Relaxed structures from a DFT study of F on O's site next to Ga on In's site in In2O3 (Ia-3); on the In site with 6 O at 2.13 to 2.23 Å

They can include metastable forms, forms that only their symmetry keeps from distorting, and reference structures, such as a clean host or a free molecule. Many lattices were held, and may come from another functional. Learned potentials proposed many of the starting structures, and made any amorphous part.

A supercell with the defect (1 F, 1 Ga, 63 In and 95 O atoms, charge +1), relaxed in r2SCAN:
160
Lattice="0 -10.157 -10.157 0 -10.157 10.157 -10.157 0 10.157" pbc="T T T"
In -2.205 -10.159 -7.628
In 0 -7.607 -7.289
O -0.953 -11.569 -6.391
O -1.456 -8.802 -6.058
In -0.009 -15.195 -5.051
In -2.506 -12.381 -5.068
In -5.058 -10.154 -5.08
In -0.08 -10.099 -5.069
O -3.62 -8.834 -4.094
O -1.388 -13.866 -4.033
O -4.042 -11.585 -3.734
O -0.965 -6.504 -3.743
O -1.165 -11.259 -3.566
Ga -0.119 -12.776 -2.778
In -2.203 -15.244 -2.533
In -2.849 -10.185 -2.534
In -2.196 -5.074 -2.539
In -5.07 -12.695 -2.199
In -0.012 -7.603 -2.19
O -3.726 -14.267 -1.417
O -0.941 -13.759 -1.375
O -6.414 -11.127 -1.432
O -1.345 -9.187 -1.443
O -4.105 -8.739 -1.339
O -0.966 -3.652 -1.339
O -1.42 -16.561 -0.97
O -3.654 -11.499 -0.968
O -1.428 -6.418 -0.967
In -2.547 -13.039 -0.001
In -7.615 -12.354 -0.001
In -5.084 -10.153 0
In -0.032 -10.184 -0.041
In -2.548 -7.959 0.004
In -5.074 -5.08 0.001
In -0.002 -5.074 0.004
In -2.538 -2.88 0.004
O -3.656 -16.579 0.968
O -1.426 -11.503 0.955
O -6.513 -8.815 0.975
O -3.656 -6.42 0.973
O -1.423 -1.339 0.978
O -0.97 -18.888 1.341
O -4.11 -13.815 1.341
O -6.052 -11.579 1.347
O -0.972 -8.738 1.331
O -4.106 -3.654 1.344
O -1.343 -14.268 1.398
O -8.819 -11.123 1.425
O -3.745 -9.191 1.429
O -6.419 -6.045 1.424
O -1.335 -4.103 1.434
In 0 -12.697 2.183
In -5.085 -7.622 2.201
In -2.88 -15.236 2.534
In -7.287 -10.16 2.545
In -2.197 -10.151 2.537
In -2.882 -5.081 2.54
In -5.07 -12.697 2.875
In -0.012 -7.611 2.886
In -5.072 -2.538 2.884
O -1.339 -16.199 3.65
O -6.406 -14.296 3.638
O -4.108 -16.664 3.737
O -0.964 -11.577 3.722
O -3.737 -11.126 3.656
O -8.84 -9.2 3.679
O -6.06 -8.75 3.741
O -4.114 -6.509 3.738
O -1.341 -6.027 3.672
O -6.415 -4.107 3.656
O -3.718 -0.981 3.665
O -9.18 -13.797 3.76
O -3.656 -13.898 4.112
O -6.512 -11.526 4.119
O -1.422 -8.809 4.11
O -8.734 -6.426 4.104
O -3.636 -3.744 4.121
In -7.581 -13.101 5.045
In -2.548 -17.419 5.082
In -5.074 -15.252 5.079
In -2.537 -12.355 5.074
In -5.083 -10.165 5.081
In -7.625 -7.966 5.077
In -2.54 -7.273 5.078
In -5.079 -5.081 5.077
In -7.612 -2.878 5.076
F -8.577 -11.36 5.895
O -1.422 -13.895 6.046
O -3.664 -8.817 6.045
O -6.507 -6.426 6.047
O -6.534 -16.553 6.062
O -6.066 -13.818 6.416
O -4.119 -11.587 6.421
O -9.206 -8.777 6.441
O -0.956 -6.485 6.421
O -6.036 -3.649 6.42
O -6.404 -19.341 6.498
O -3.744 -16.212 6.51
O -1.345 -11.125 6.495
O -6.439 -9.196 6.508
O -3.735 -6.05 6.502
O -8.81 -4.11 6.497
O -8.894 -13.993 6.594
In -5.082 -17.776 7.29
In -5.079 -7.618 7.276
In -7.305 -15.192 7.623
In -2.883 -10.156 7.615
In -7.274 -5.077 7.617
In -7.954 -10.096 7.684
In -10.155 -17.777 7.951
In -5.072 -12.698 7.961
O -9.234 -11.637 8.605
O -8.825 -16.182 8.7
O -3.736 -14.265 8.731
O -6.44 -11.125 8.739
O -1.343 -9.18 8.731
O -8.816 -6.053 8.738
O -6.056 -16.646 8.814
O -4.114 -8.737 8.815
O -6.052 -6.505 8.815
O -9.186 -1.418 8.816
O -8.732 -18.96 9.179
O -6.492 -13.886 9.182
O -3.659 -11.499 9.189
O -8.758 -8.818 9.216
O -6.498 -3.737 9.188
In -7.612 -17.427 10.148
In -10.151 -15.228 10.143
In -7.635 -12.362 10.119
In -10.155 -20.308 10.154
In -5.077 -10.163 10.166
In -2.541 -7.956 10.153
In -7.62 -7.271 10.167
In -5.081 -5.081 10.157
O -8.736 -13.891 11.107
O -6.506 -8.818 11.119
O -8.731 -3.735 11.139
O -9.184 -16.653 11.483
O -6.058 -11.589 11.496
O -8.819 -11.127 11.501
O -9.195 -6.501 11.507
O -3.74 -9.188 11.58
O -6.422 -6.053 11.581
In -5.08 -7.62 12.353
In -10.153 -2.531 12.357
In -7.954 -15.232 12.691
In -7.28 -10.162 12.681
In -7.966 -5.091 12.694
O -8.814 -9.184 13.793
O -9.183 -13.809 13.879
O -6.045 -8.732 13.894
O -6.493 -11.491 14.269
O -8.746 -6.393 14.297
In -10.153 -15.229 15.229
In -10.154 -10.157 15.229
In -7.616 -7.956 15.231
O -8.733 -11.498 16.201
O -9.183 -8.735 16.568
In -10.154 -12.693 17.431
In -7.954 -10.155 17.769
